Relaxed structures: amorphous SiO2/HfO2 with an oxide layer of 75% Bi and 25% Sn

Each slab has the added oxide between SiO2 below and HfO2 above. Learned potentials melted, quenched and relaxed it. DFT then relaxed only its middle, for up to 12 steps.

A slab (Bi6Hf24O109Si24Sn2), relaxed in r2SCAN:
165
Lattice="10.5 0 0 0 10.5 0 0 0 30" pbc="T T F"
O 1.109 0.936 5.447
O 3.78 10.468 5.368
O 6.567 9.819 5.627
O 9.047 0.356 5.658
O 8.426 7.992 5.785
Si 2.573 0.771 6.128
Si 8.095 9.594 6.159
Si 10.237 1.318 6.282
O 10.096 2.97 6.292
O 6.473 6.124 6.284
Si 5.128 10.182 6.293
O 3.135 2.263 6.466
O 8.878 5.301 6.531
Si 7.968 6.648 6.641
O 5.051 3.951 6.812
O 5.435 1.147 6.974
O 4.681 8.892 7.178
Si 4.541 2.48 7.263
Si 9.962 4.317 7.255
Si 5.628 5.337 7.435
O 0.673 5.413 7.534
O 2.347 10.496 7.564
O 10.433 0.871 7.837
O 8.275 9.634 7.772
O 4.578 6.407 8.042
O 2.32 7.533 7.953
O 7.896 7.128 8.21
Si 3.906 7.888 8.191
Si 0.96 6.769 8.428
O 10.276 7.886 8.416
O 6.603 4.826 8.633
Si 1.273 0.52 8.668
O 9.624 3.639 8.701
Si 8.754 8.41 8.724
O 4.354 2.448 8.869
O 1.897 1.81 9.452
O 4.048 8.586 9.639
Si 3.157 2.707 9.916
O 2.748 4.267 9.897
O 0.934 9.977 9.873
O 1.131 6.306 9.985
Si 6.754 5.056 10.224
O 8.383 8.783 10.207
Si 9.24 3.47 10.253
O 8.442 2.084 10.547
O 8.271 4.708 10.643
Si 2.282 5.511 10.809
O 6.442 6.536 10.787
O 5.71 4.041 10.903
O 3.512 6.505 11.103
O 0.061 3.499 11.183
Si 3.748 8.105 11.153
O 3.749 2.385 11.42
Si 1.063 9.679 11.482
O 2.435 8.841 11.744
Si 8.655 9.029 11.762
Si 7.865 1.568 11.991
O 6.235 1.707 12.024
Si 5.203 2.951 11.961
O 5.075 8.374 12.045
O 10.254 8.808 11.992
O 8.188 -0.001 12.162
Si 6.251 7.26 12.226
O 1.106 0.531 12.338
O 1.777 5.038 12.273
Si 0.481 4.147 12.614
O 7.694 7.986 12.587
O 8.511 2.363 13.192
O 9.756 5.012 13.22
O 5.058 3.681 13.392
O 5.807 6.264 13.399
O 0.758 3.062 13.827
Bi 2.051 1.323 13.995
Si 5.79 4.87 14.278
O 7.365 4.607 14.514
Sn 9.031 3.552 14.692
Bi 9.153 6.679 14.771
O 0.883 0.448 15.473
Bi 6.673 0.698 15.477
O 4.924 10.013 15.608
O 5.034 5.003 15.673
O 10.412 8.046 15.685
O 9.906 5.038 15.821
O 8.994 2.195 16.085
O 5.684 2.326 16.183
O 2.562 8.038 16.684
Hf 0.96 9.298 16.892
Hf 4.261 9.026 17.12
Bi 0.37 2.063 17.167
Hf 5.637 3.956 17.281
O 7.326 0.054 17.352
Bi 1.228 6.041 17.379
O 7.364 4.855 17.457
O 2.214 4.151 17.587
O 5.732 7.776 17.552
O 2.614 10.449 17.569
O 10.122 0.237 18.098
Bi 7.714 7.792 18.061
O 0.338 8.348 18.547
O 6.919 2.65 18.766
O 4.788 5.18 18.788
O 9.971 5.524 18.805
Hf 8.143 0.908 18.91
O 4.772 9.918 18.92
O 4.245 2.545 19.044
O 9.457 2.675 18.959
Hf 8.224 4.417 19.191
Hf 3.13 0.658 19.372
O 1.629 2.014 19.371
Sn 3.032 4.231 19.416
O 2.095 6.193 19.433
O 7.678 9.277 19.624
O 7.386 6.417 19.66
Hf 0.124 9.434 20.255
O 1.968 9.906 20.355
Hf 5.728 2.54 20.527
Hf 0.418 5.918 20.545
Hf 5.642 5.909 20.525
O 6.952 0.911 20.608
Hf 0.221 2.586 20.615
Hf 5.842 9.62 20.581
O 1.568 4.138 20.801
O 6.881 4.22 20.75
O 9.73 0.728 20.883
O 4.955 7.775 20.943
O 9.577 4.298 21.042
O 4.441 0.753 21.065
O 4.339 4.252 21.092
O 9.989 7.686 21.054
O 0.38 2.486 22.696
O 5.633 2.486 22.701
O 0.383 5.982 22.694
O 5.632 5.987 22.702
O 0.382 9.483 22.695
O 5.635 9.483 22.7
O 3.107 2.488 22.898
O 8.353 2.487 22.889
O 3.105 5.989 22.896
O 8.355 5.989 22.889
O 3.105 9.49 22.898
O 8.357 9.487 22.89
Hf 4.221 0.738 23.189
Hf 9.47 0.738 23.177
Hf 4.221 4.24 23.186
Hf 9.469 4.238 23.175
Hf 4.219 7.74 23.188
Hf 9.471 7.738 23.176
Hf 1.634 2.487 24.282
Hf 6.887 2.485 24.283
Hf 1.633 5.985 24.282
Hf 6.888 5.988 24.283
Hf 1.632 9.486 24.283
Hf 6.889 9.484 24.283
O 0.34 4.238 24.65
O 0.341 0.737 24.651
O 2.78 0.738 24.713
O 5.595 0.737 24.658
O 8.036 0.736 24.705
O 2.781 4.238 24.71
O 5.593 4.24 24.659
O 8.034 4.238 24.702
O 0.339 7.737 24.651
O 2.779 7.738 24.711
O 5.593 7.742 24.658
O 8.036 7.736 24.706

A slab (Bi6Hf24O109Si24Sn2), relaxed in r2SCAN:
165
Lattice="10.5 0 0 0 10.5 0 0 0 30" pbc="T T F"
O 2.121 7.28 5.442
O 0.8 4.905 5.458
O 3.674 9.359 5.747
O 0.813 2.128 5.803
O 10.127 7.461 5.813
O 4.831 1.484 5.851
O 3.021 3.514 5.918
Si 0.868 6.426 6.025
O 6.137 9.443 6.082
Si 1.425 3.586 6.206
O 0.05 10.174 6.216
Si 4.831 10.38 6.325
Si 3.241 7.932 6.413
Si 4.372 2.923 6.607
O 5.405 4.219 6.591
O 4.287 6.705 6.598
O 6.742 6.724 6.834
Si 9.913 8.779 6.766
Si 0.687 0.964 6.953
O 8.355 8.876 6.996
Si 6.857 8.357 7.078
Si 5.452 5.758 7.205
O 1.055 6.288 7.644
O 2.126 0.716 7.696
O 1.073 3.748 7.781
O 2.691 8.242 7.931
O 4.603 10.493 7.918
O 10.264 1.556 8.177
O 4.023 2.496 8.15
O 0.096 8.623 8.229
Si 3.498 0.993 8.548
Si 1.317 7.613 8.534
O 6.269 8.581 8.564
O 5.309 5.519 8.811
Si 0.381 2.865 8.936
O 9.809 3.789 9.658
O 7.019 0.432 9.87
O 1.523 2.521 10.003
Si 6.591 9.3 10
O 3.241 0.618 10.086
O 6.039 3.215 10.118
O 1.495 7.232 10.077
Si 5.358 4.727 10.228
O 7.623 8.111 10.535
Si 6.776 1.855 10.746
O 3.868 4.398 10.755
O 8.376 5.481 10.758
Si 2.153 1.431 10.985
Si 8.955 3.975 11
O 8.164 2.566 11.157
O 5.486 9.367 11.212
O 6.024 5.868 11.285
Si 7.483 6.699 11.348
O 0.924 0.61 11.615
Si 1.742 7.239 11.677
O 6.014 1.313 12.072
O 3.102 2.197 12.065
Si 3.241 3.848 12.141
O 3.125 6.626 12.183
O 1.639 8.743 12.21
O 1.701 4.214 12.346
O 9.675 4.077 12.432
O 0.469 6.458 12.385
Si 5.74 10.271 12.585
Si 0.77 9.967 12.78
O 7.94 7.202 12.852
Si 0.419 4.931 12.959
O 9.734 9.414 12.986
O 7.113 9.676 13.258
O 4.135 4.242 13.413
Si 8.358 8.676 13.537
O 4.536 10.247 13.638
Bi 4.471 6.276 13.805
O 1.515 0.021 14.088
Bi 3.213 1.222 14.535
O 0.352 5.053 14.563
O 8.607 8.376 15.12
Bi 0.889 7.285 15.214
O 2.995 6.869 15.252
O 5.584 4.906 15.796
O 0.582 2.047 15.929
O 2.465 4.126 16.181
Sn 0.39 3.978 16.395
O 8.693 4.012 16.448
O 0.524 9.387 16.425
O 3.161 0.359 16.45
O 7.507 0.208 16.561
Hf 9.042 9.521 16.805
Bi 7.314 5.525 16.851
O 0.428 6.145 16.907
Bi 3.861 8.286 17.125
Sn 1.26 0.657 17.218
O 4.773 2.443 17.234
Hf 4.081 4.378 17.172
Bi 7.104 2.037 17.407
O 4.908 6.514 17.846
O 9.876 0.609 18.111
O 5.18 9.639 18.277
O 2.195 2.042 18.436
O 0.216 4.042 18.434
O 2.361 7.552 18.441
O 8.934 8.567 18.464
Hf 4.03 1.012 18.608
O 6.107 4.427 18.569
O 2.436 10.082 18.657
O 2.733 4.823 18.798
Hf 1.025 6.058 18.884
O 6.042 1.291 19.301
O 9.362 6.057 19.41
O 8.193 2.489 19.699
Hf 5.52 6.315 19.787
Hf 2.114 3.3 20.023
Hf 9.583 0.854 20.064
O 4.027 2.514 20.1
Hf 9.41 4.087 20.115
O 7.026 7.64 20.109
Hf 5.914 9.463 20.134
O 4.341 7.845 20.24
Hf 2.371 8.803 20.162
Hf 5.99 3.223 20.264
O 0.702 7.581 20.294
Hf 9.135 7.862 20.258
O 0.268 2.387 20.445
O 7.489 4.792 20.737
O 0.815 4.896 20.707
O 4.565 4.893 20.737
O 0.571 10.136 20.69
O 7.883 10.15 20.655
O 4.12 10.31 20.676
O 2.424 3.637 22.306
O 5.922 3.639 22.308
O 9.423 3.633 22.31
O 2.424 8.885 22.322
O 5.922 8.886 22.322
O 9.423 8.882 22.32
O 2.424 0.911 22.509
O 5.927 0.911 22.511
O 9.424 0.906 22.514
O 2.423 6.163 22.507
O 5.929 6.163 22.512
O 9.426 6.161 22.507
Hf 0.674 5.048 22.792
Hf 7.676 5.049 22.795
Hf 4.175 5.051 22.792
Hf 0.675 10.297 22.805
Hf 4.174 10.298 22.805
Hf 7.673 10.296 22.807
Hf 2.425 2.387 23.891
Hf 5.925 2.387 23.892
Hf 9.425 2.382 23.894
Hf 2.425 7.63 23.901
Hf 5.926 7.632 23.903
Hf 9.426 7.629 23.901
O 0.675 1.239 24.324
O 4.175 1.24 24.322
O 7.675 1.238 24.327
O 0.677 3.677 24.262
O 4.171 3.679 24.263
O 7.67 3.676 24.265
O 0.674 6.483 24.323
O 4.175 6.484 24.321
O 7.68 6.483 24.325
O 0.675 8.924 24.277
O 4.173 8.924 24.277
O 7.67 8.923 24.279

A slab (Bi6Hf24O109Si24Sn2), relaxed in r2SCAN:
165
Lattice="10.5 0 0 0 10.5 0 0 0 30" pbc="T T F"
O 8.537 1.519 5.456
O 7.627 9.33 5.493
O 7.318 6.586 5.558
O 8.149 4.062 5.731
O 9.685 7.836 5.688
O 0.241 3.421 5.799
O 1.026 5.926 5.963
Si 9.214 2.897 6.115
O 5.529 4.662 6.103
Si 8.112 7.9 6.123
Si 7.677 0.293 6.187
Si 7.079 5.138 6.293
O 2.837 4.144 6.35
Si 0.442 7.311 6.541
O 6.146 0.677 6.62
Si 1.261 4.443 6.6
O 1.574 8.473 6.807
Si 4.309 4.074 7.029
O 4.557 2.524 7.341
O 8.451 0.153 7.605
O 9.367 2.627 7.713
O 7.882 7.853 7.744
Si 5.653 1.527 7.94
O 7.405 5.312 7.885
O 10.353 6.924 7.992
O 3.285 7.091 8.105
O 0.984 4.418 8.22
Si 2.449 8.462 8.191
Si 8.473 1.536 8.473
O 7.002 2.208 8.543
O 4.376 4.827 8.463
O 3.362 9.729 8.539
Si 7.291 6.694 8.733
O 5.745 7.101 8.881
Si 4.351 6.326 9.039
O 5.188 0.74 9.268
Si 0.013 7.634 9.489
O 1.512 8.237 9.491
O 2.294 2.533 9.642
Si 1.311 3.82 9.633
O 9.558 8.922 9.758
O 0.796 0.389 9.941
Si 4.191 10.111 9.892
O 8.822 1.02 9.962
O 10.348 3.373 10.218
O 7.727 6.929 10.281
Si 9.861 10.345 10.489
O 1.899 4.954 10.635
O 4.207 6.075 10.645
O 4.929 8.883 10.557
Si 1.908 1.307 10.657
O 10.443 6.617 10.759
O 3.21 0.404 10.94
Sn 6.691 8.325 11.483
Bi 6.61 1.703 11.699
Si 0.952 5.749 11.694
Si 10.402 3.076 11.802
O 6.79 10.209 11.94
O 1.183 2.042 11.963
Si 4.855 5.755 12.079
O 9.788 10.295 12.059
O 5.966 4.475 12.299
O 8.978 2.673 12.396
O 0.184 4.527 12.501
O 5.66 7.031 12.613
O 4.645 2.227 12.827
O 1.601 6.593 12.898
O 8.133 8.03 12.939
O 3.818 4.952 13.101
Si 4.897 3.718 13.378
Bi 8.075 5.91 13.631
O 7.177 1.786 13.737
Bi 9.72 9.153 13.869
Si 8.642 2.422 14.042
O 9.962 6.654 14.359
Si 1.071 6.412 14.478
O 10.038 1.848 14.614
Bi 1.549 2.777 14.805
O 8.353 3.85 14.785
O 8.353 10.304 14.934
O 5.256 3.538 14.96
Bi 5.164 1.269 15.287
O 1.405 5.034 15.285
O 2.911 1.098 15.52
O 6.798 5.966 15.454
O 1.84 7.446 15.455
O 6.487 8.894 16.317
Si 7.953 9.615 16.345
Sn 6.961 4.095 16.352
O 7.008 2.115 16.491
O 8.879 8.267 16.474
O 1.225 2.669 16.814
Hf 2.243 6.201 17.043
Hf 7.283 7.173 17.119
O 8.403 5.204 17.323
O 4.592 1.807 17.369
O 3.594 4.818 17.377
O 8.07 0.103 17.616
Hf 2.579 1.305 17.569
Bi 9.656 1.846 17.695
O 6.217 3.994 18.286
O 0.69 0.521 18.355
Hf 6.372 1.288 18.384
O 0.755 6.327 18.373
O 2.996 7.413 18.408
O 5.715 7.108 18.467
O 5.637 10.08 18.657
O 2.982 10.286 18.849
O 10.273 3.619 18.933
Hf 9.504 5.546 18.981
O 8.263 7.238 18.98
O 2.734 2.652 19.146
Hf 4.244 4.048 19.076
Hf 4.362 8.724 19.206
O 8.046 2.067 19.39
O 5.416 2.312 20.07
O 2.782 5.056 20.127
Hf 6.721 6.783 20.224
Hf 1.793 6.931 20.226
Hf 1.419 10.191 20.202
Hf 1.265 3.47 20.262
Hf 7.066 3.497 20.309
O 8.13 5.163 20.44
O 5.515 5.077 20.601
O 0.358 8.538 20.558
O 0.308 5.327 20.741
O 2.89 8.594 20.673
O 0.619 1.58 20.77
O 5.59 8.363 20.755
O 6.766 3.365 22.345
O 6.764 6.87 22.347
O 6.764 10.376 22.343
O 1.519 3.361 22.365
O 1.517 6.865 22.368
O 1.518 10.367 22.367
O 4.237 3.368 22.549
O 4.235 6.869 22.545
O 4.235 10.369 22.547
O 9.491 3.362 22.553
O 9.492 6.866 22.555
O 9.491 10.365 22.551
Hf 0.109 1.614 22.847
Hf 5.354 1.619 22.827
Hf 0.106 5.114 22.85
Hf 5.353 5.119 22.828
Hf 0.107 8.617 22.85
Hf 5.352 8.62 22.826
Hf 2.773 3.365 23.947
Hf 8.014 3.364 23.933
Hf 2.773 6.867 23.948
Hf 8.014 6.867 23.934
Hf 2.773 10.367 23.948
Hf 8.014 10.367 23.932
O 1.478 1.618 24.325
O 6.722 1.623 24.304
O 1.476 5.116 24.324
O 6.721 5.121 24.301
O 1.478 8.618 24.325
O 6.722 8.626 24.297
O 3.922 1.615 24.365
O 9.164 1.613 24.366
O 3.92 5.118 24.363
O 9.16 5.114 24.365
O 3.922 8.617 24.364
O 9.162 8.617 24.367

A slab (Bi6Hf24O109Si24Sn2), relaxed in r2SCAN:
165
Lattice="10.5 0 0 0 10.5 0 0 0 29" pbc="T T F"
O 0.289 7.352 5.031
O 8.168 8.371 5.029
O 7.539 0.433 5.189
O 8.546 5.795 5.238
O 2.95 8.216 5.235
O 5.524 9.154 5.16
O 7.878 3.098 5.564
Si 9.219 7.242 5.563
Si 7.068 9.426 5.631
O 3.415 0.221 5.891
O 10.325 4.081 5.936
Si 4.06 9.236 5.89
O 9.895 1.526 5.958
Si 1.636 7.568 5.957
Si 8.265 1.59 6.066
O 1.94 2.366 6.084
Si 8.732 4.411 6.057
Si 0.412 2.685 6.5
O 2.099 6.208 6.73
Si 2.875 1.327 6.935
O 1.203 8.597 7.147
O 9.375 7.399 7.181
O 7.112 9.356 7.263
O 4.313 8.902 7.441
O 7.849 1.303 7.645
O 4.19 2.051 7.581
O 8.316 4.594 7.601
O 6.364 6.764 7.78
Si 10.303 8.498 7.944
O 9.588 9.929 7.894
O 1.874 0.763 8.125
O 0.317 2.795 8.129
O 5.764 4.244 8.13
O 3.12 4.274 8.155
Si 2.657 5.803 8.204
Si 8.041 10.284 8.23
Si 6.953 5.294 8.273
Si 5.101 7.739 8.316
Si 4.426 3.384 8.483
O 3.954 6.67 8.66
Si 0.977 1.659 9.193
O 1.552 6.044 9.355
O 10.424 8.038 9.471
O 5.532 8.517 9.654
O 7.857 0.021 9.791
O 4.707 2.759 9.927
O 7.305 5.399 9.858
O 10.352 0.808 9.996
Si 1.002 7.224 10.381
O 1.755 2.377 10.472
O 8.544 2.647 10.486
Si 8.855 1.089 10.598
Bi 9.79 4.44 10.621
O 2.133 8.266 10.819
Si 6.631 5.463 11.343
Si 5.525 8.291 11.256
Si 5.167 2.641 11.459
O 5.555 6.664 11.457
O 2.6 0.22 11.56
O 0.267 6.482 11.577
O 6.034 1.318 11.829
O 5.948 4.05 11.784
O 6.76 9.14 11.826
Si 2.352 1.773 11.947
Si 2.693 9.175 12.043
O 8.554 0.53 12.111
O 4.272 8.822 12.091
O 7.889 5.89 12.229
O 3.767 2.55 12.268
O 10.407 3.994 12.45
Si 6.981 0.129 12.451
O 2.59 5.467 12.909
O 1.544 1.824 13.337
O 1.991 8.89 13.448
Sn 0.698 5.575 13.501
Si 8.118 6.112 13.877
Bi 4.335 5.473 13.97
O 6.927 10.456 14.049
O 9.604 6.656 14.059
O 7.937 4.575 14.319
O 7.088 7.197 14.512
Bi 9.018 10.046 14.709
O 9.322 1.651 14.842
O 0.472 4.078 14.977
O 4.343 7.478 14.953
Hf 0.749 2.081 15.154
O 1.447 6.516 15.216
Bi 2.406 8.323 15.472
Bi 7.635 3.151 15.727
O 3.778 4.559 15.74
Hf 6.026 8.391 15.801
O 0.599 0.094 16.002
O 7.72 9.632 16.404
O 4.753 9.801 16.411
O 6.464 4.777 16.597
Bi 0.719 4.951 16.922
O 1.41 2.69 17.045
O 9.035 3.975 17.223
Hf 4.479 5.247 17.449
O 5.851 7.205 17.442
O 2.869 6.493 17.65
O 9.223 6.625 17.707
O 9.375 1.431 17.775
O 6.085 1.627 17.828
Hf 0.533 0.1 18.018
O 2.538 0.67 18.116
Sn 7.698 5.383 18.132
Hf 4.482 0.134 18.204
Hf 7.728 0.285 18.168
O 1.005 8.675 18.406
O 3.863 3.632 18.497
O 6.282 9.642 18.948
O 9.244 9.622 18.864
O 5.871 4.915 18.973
Hf 2.309 2.53 19.096
O 3.922 8.951 19.145
Hf 9.546 2.78 19.335
O 0.741 3.818 19.296
Hf 2.467 7.526 19.299
Hf 9.655 7.734 19.299
Hf 5.951 2.916 19.445
Hf 5.742 7.79 19.419
O 7.929 3.931 19.575
O 0.62 1.268 19.789
O 7.679 6.913 19.752
O 4.31 1.51 19.853
O 7.681 1.455 19.878
O 0.721 6.619 19.9
O 4.199 6.56 19.917
O 2.456 2.59 21.507
O 5.952 2.587 21.505
O 9.456 2.585 21.505
O 2.448 7.838 21.501
O 5.955 7.836 21.503
O 9.457 7.835 21.503
O 2.455 0.064 21.698
O 5.955 0.06 21.695
O 9.455 0.06 21.694
O 2.454 5.312 21.696
O 5.955 5.31 21.697
O 9.455 5.307 21.692
Hf 0.706 1.18 21.988
Hf 4.206 1.181 21.989
Hf 7.705 1.178 21.987
Hf 0.704 6.429 21.985
Hf 4.205 6.428 21.984
Hf 7.706 6.427 21.985
Hf 2.454 3.844 23.089
Hf 5.955 3.842 23.088
Hf 9.455 3.843 23.087
Hf 2.453 9.092 23.085
Hf 5.954 9.093 23.085
Hf 9.455 9.092 23.086
O 0.705 2.552 23.46
O 4.205 2.553 23.462
O 7.704 2.551 23.457
O 0.702 4.994 23.514
O 4.204 4.994 23.514
O 7.706 4.993 23.515
O 0.704 7.801 23.459
O 4.201 7.802 23.452
O 7.706 7.801 23.455
O 0.704 10.243 23.515
O 4.205 10.243 23.514
O 7.704 10.242 23.514

A slab (Bi6Hf24O109Si24Sn2), relaxed in r2SCAN:
165
Lattice="10.5 0 0 0 10.5 0 0 0 30" pbc="T T F"
O 8.62 4.161 5.37
O 0.747 5.16 5.527
O 5.714 4.137 5.562
O 2.702 7.331 5.655
O 5.277 7.773 5.841
O 3.892 2.138 5.989
Si 7.195 4.681 6.04
O 7.341 6.293 5.979
Si 10.064 4.243 6.189
Si 2.022 5.938 6.244
O 3.81 9.864 6.167
O 3.202 4.806 6.278
Si 4.367 3.67 6.412
Si 3.845 8.242 6.409
O 0.061 2.708 6.538
O 7.486 8.92 6.627
Si 6.628 7.547 6.695
O 9.301 0.423 6.808
Si 3.911 0.792 6.947
O 9.757 8.275 7.541
Si 8.727 9.537 7.459
O 7.202 4.192 7.578
O 9.688 4.899 7.64
O 1.394 6.51 7.627
Si 9.943 1.676 7.662
O 5.21 1.019 7.943
O 2.667 0.768 7.958
O 4.679 3.568 8.002
O 3.847 7.892 8.013
O 6.277 7.185 8.262
Si 0.535 7.675 8.347
Si 8.517 4.153 8.497
O 8.979 2.593 8.614
O 1.433 8.998 8.591
O 0.371 0.977 8.794
Si 5.148 2.332 8.93
O 8.257 10.079 8.909
Si 1.675 0.043 8.995
Si 4.896 7.31 9.12
O 6.507 2.689 9.737
O 10.448 7.095 9.738
O 8.293 5.016 9.782
O 4.086 6.043 9.782
O 4.027 2.164 10.079
O 5.374 8.141 10.42
O 2.283 0.045 10.487
Si 8.384 10.123 10.539
O 9.925 10.041 11.041
O 1.696 5.709 11.079
O 7.72 0.965 11.228
Si 3.325 5.721 11.203
Si 0.344 6.59 11.219
O 7.711 8.81 11.19
Si 6.949 2.389 11.274
Si 8.18 5.163 11.36
Si 4.059 2.682 11.611
O 7.016 6.257 11.611
Si 6.496 7.816 11.559
O 3.814 4.256 11.704
O 7.803 3.649 11.885
O 9.641 5.669 11.867
Si 2.648 0.273 12.051
O 5.57 2.289 12.164
O 0.514 7.889 12.169
O 3.676 6.798 12.315
O 2.877 1.884 12.38
Si 0.036 9.423 12.428
O 3.992 10.07 12.54
O 1.325 10.306 12.875
O 5.979 8.112 13.051
O 9.402 9.552 13.568
Bi 5.524 10.294 13.998
Sn 4.489 7.021 14.075
O 5.35 5.502 14.986
O 4.526 8.795 15.022
Si 9.281 8.994 15.109
O 4.442 1.3 15.338
O 2.919 6.534 15.302
O 10.283 7.714 15.265
Bi 0.743 5.213 15.36
O 7.736 8.808 15.519
Bi 2.428 1.712 15.738
O 2.478 3.95 16.021
O 10.044 9.988 16.185
Bi 7.288 4.01 16.258
O 2.293 9.605 16.315
O 9.671 4.166 16.513
Hf 4.053 5.301 16.614
O 7.207 1.869 16.653
O 5.197 3.624 16.831
Hf 0.906 8.36 16.915
Hf 3.979 8.78 17.067
O 0.619 6.222 17.179
O 5.233 7.148 17.176
O 5.634 10.018 17.237
Hf 5.303 1.559 17.386
O 8.256 6.588 17.4
Hf 7.065 8.15 17.403
Bi 9.123 1.008 17.711
O 3.168 1.476 17.678
O 2.636 7.374 17.825
Hf 9.472 5.296 18.309
O 8.247 9.696 18.258
O 7.754 4.075 18.434
O 3.643 4.91 18.721
O 0.745 9.385 18.669
O 0.769 4.269 18.829
O 3.713 9.591 18.961
Sn 1.919 5.929 19.185
Hf 2.146 0.427 19.261
O 0.334 1.49 19.277
O 5.376 2.366 19.285
O 6.731 8.108 19.41
O 10.39 6.734 19.564
O 7.838 1.333 19.767
Hf 7.35 3.21 20.245
Hf 7.519 9.785 20.203
Hf 4.029 3.542 20.276
O 2.581 2.087 20.351
Hf 0.676 3.096 20.43
Bi 4.488 8.14 20.383
Hf 0.531 8.448 20.491
O 9.235 4.021 20.629
O 2.278 7.313 20.558
O 5.775 4.386 20.908
O 2.206 4.55 20.905
O 9.345 9.564 20.949
O 1.979 9.905 20.953
O 5.656 9.927 20.974
O 0.488 3.287 22.554
O 3.986 3.292 22.551
O 7.495 3.286 22.553
O 0.491 8.536 22.561
O 3.99 8.54 22.559
O 7.499 8.535 22.562
O 3.991 5.818 22.747
O 0.487 0.564 22.757
O 3.988 0.566 22.751
O 7.491 0.562 22.755
O 0.489 5.814 22.754
O 7.491 5.815 22.751
Hf 2.24 4.704 23.035
Hf 5.74 4.705 23.034
Hf 9.24 4.701 23.039
Hf 9.24 9.95 23.048
Hf 2.237 9.952 23.044
Hf 5.738 9.953 23.043
Hf 0.487 2.041 24.142
Hf 3.987 2.042 24.136
Hf 7.489 2.039 24.14
Hf 0.491 7.287 24.146
Hf 3.992 7.288 24.141
Hf 7.493 7.286 24.145
O 2.237 3.336 24.51
O 5.737 3.335 24.506
O 9.238 3.335 24.515
O 2.239 8.584 24.518
O 5.742 8.584 24.515
O 9.243 8.582 24.524
O 2.238 0.896 24.566
O 5.736 0.895 24.564
O 9.237 0.893 24.57
O 2.244 6.141 24.563
O 5.74 6.142 24.562
O 9.239 6.14 24.567
